Relaxed structures: Fm-3m Cu(111) on P-3m1 PtSe2(0001)

9 cells of Cu(111) on 4 of PtSe2(0001), with [01-1] along [11-20]; the film is strained by −1.5% and −1.5% in the plane and +1.0% along its normal. The learned potential PET-MAD placed the film on the substrate, for up to three pairs of terminations. DFT then relaxed up to 6 Å on each side of the interface, with the rest of the substrate held and the rest of the film rigid, and the same atoms of each slab alone.

The interface (Cu54Pt12Se24), relaxed in r2SCAN+rVV10:
90
Lattice="7.4606 0 0 -3.7303 6.461 0 0 0 40.32" pbc="T T F"
Se 1.87 1.076 7.345
Se 5.601 1.076 7.345
Se 0.005 4.306 7.345
Se 3.736 4.306 7.345
Pt -1.86 3.23 8.65
Pt 1.87 3.23 8.65
Pt -3.725 6.46 8.65
Pt 0.005 6.46 8.65
Se 0.003 2.152 9.936
Se 3.733 2.152 9.936
Se -1.863 5.383 9.936
Se 1.868 5.383 9.936
Se 1.865 1.077 12.636
Se 5.595 1.077 12.636
Se 0 4.307 12.636
Se 3.73 4.307 12.636
Pt 0 0 13.939
Pt 3.73 0 13.939
Pt -1.865 3.231 13.939
Pt 1.865 3.231 13.939
Se 0 2.154 15.242
Se 3.73 2.154 15.242
Se -1.865 5.384 15.242
Se 1.865 5.384 15.242
Se 1.903 1.053 17.815
Se 5.604 1.058 17.817
Se 0.02 4.304 17.817
Se 3.758 4.286 17.813
Pt -1.845 3.215 19.099
Pt 1.897 3.214 19.092
Pt -3.704 6.436 19.09
Pt 0.024 6.445 19.128
Se 0.03 2.132 20.375
Se 3.753 2.128 20.504
Se -1.834 5.373 20.497
Se 1.884 5.369 20.498
Cu 0.134 2.031 22.728
Cu 2.63 2.022 22.746
Cu 5.103 2.022 22.744
Cu -1.106 4.19 22.741
Cu 1.379 4.19 22.735
Cu -2.343 6.33 22.744
Cu 2.616 6.331 22.735
Cu 3.868 4.178 22.788
Cu 0.141 6.331 22.755
Cu 0.143 0.59 24.781
Cu 2.631 0.592 24.805
Cu 5.117 0.593 24.805
Cu -1.104 2.748 24.788
Cu 1.389 2.75 24.784
Cu 3.874 2.746 24.829
Cu -2.344 4.898 24.826
Cu 0.142 4.899 24.805
Cu 2.63 4.9 24.822
Cu 1.385 1.31 26.871
Cu 3.875 1.306 26.881
Cu 6.365 1.309 26.871
Cu 0.145 3.459 26.871
Cu 2.628 3.46 26.884
Cu 5.122 3.461 26.887
Cu -1.097 5.617 26.881
Cu 1.387 5.615 26.877
Cu 3.875 5.62 26.883
Cu 0.151 2.023 28.952
Cu 2.638 2.023 28.952
Cu 5.125 2.023 28.952
Cu -1.092 4.176 28.952
Cu 1.395 4.176 28.952
Cu 3.881 4.176 28.952
Cu -2.336 6.33 28.952
Cu 0.151 6.33 28.952
Cu 2.638 6.33 28.952
Cu 0.155 0.579 31.003
Cu 2.642 0.579 31.003
Cu 5.129 0.579 31.003
Cu -1.088 2.732 31.003
Cu 1.399 2.732 31.003
Cu 3.886 2.732 31.003
Cu -2.332 4.886 31.003
Cu 0.155 4.886 31.003
Cu 2.642 4.886 31.003
Cu 1.399 1.297 33.053
Cu 3.886 1.297 33.053
Cu 6.372 1.297 33.053
Cu 0.155 3.451 33.053
Cu 2.642 3.451 33.053
Cu 5.129 3.451 33.053
Cu -1.088 5.605 33.053
Cu 1.399 5.605 33.053
Cu 3.886 5.605 33.053

The strained slab of Fm-3m Cu(111) alone (Cu54), relaxed in r2SCAN+rVV10:
54
Lattice="7.4606 0 0 -3.7303 6.461 0 0 0 24" pbc="T T F"
Cu 0.167 2.011 6.834
Cu 2.654 2.011 6.834
Cu 5.141 2.011 6.834
Cu -1.076 4.164 6.834
Cu 1.41 4.164 6.834
Cu 3.897 4.164 6.834
Cu -2.32 6.318 6.834
Cu 0.167 6.318 6.834
Cu 2.654 6.318 6.834
Cu 0.165 0.577 8.89
Cu 2.652 0.577 8.89
Cu 5.139 0.577 8.89
Cu -1.078 2.73 8.89
Cu 1.409 2.73 8.89
Cu 3.895 2.73 8.89
Cu -2.322 4.884 8.89
Cu 0.165 4.884 8.89
Cu 2.652 4.884 8.89
Cu 1.407 1.296 10.956
Cu 3.894 1.296 10.956
Cu 6.38 1.296 10.956
Cu 0.163 3.45 10.956
Cu 2.65 3.45 10.956
Cu 5.137 3.45 10.956
Cu -1.08 5.604 10.956
Cu 1.407 5.604 10.956
Cu 3.894 5.604 10.956
Cu 0.17 2.012 13.023
Cu 2.657 2.012 13.023
Cu 5.144 2.012 13.023
Cu -1.074 4.166 13.023
Cu 1.413 4.166 13.023
Cu 3.9 4.166 13.023
Cu -2.317 6.32 13.023
Cu 0.17 6.32 13.023
Cu 2.657 6.32 13.023
Cu 0.174 0.568 15.074
Cu 2.661 0.568 15.074
Cu 5.147 0.568 15.074
Cu -1.07 2.722 15.074
Cu 1.417 2.722 15.074
Cu 3.904 2.722 15.074
Cu -2.313 4.876 15.074
Cu 0.174 4.876 15.074
Cu 2.661 4.876 15.074
Cu 1.417 1.287 17.125
Cu 3.904 1.287 17.125
Cu 6.391 1.287 17.125
Cu 0.174 3.441 17.125
Cu 2.661 3.441 17.125
Cu 5.147 3.441 17.125
Cu -1.07 5.595 17.125
Cu 1.417 5.595 17.125
Cu 3.904 5.595 17.125
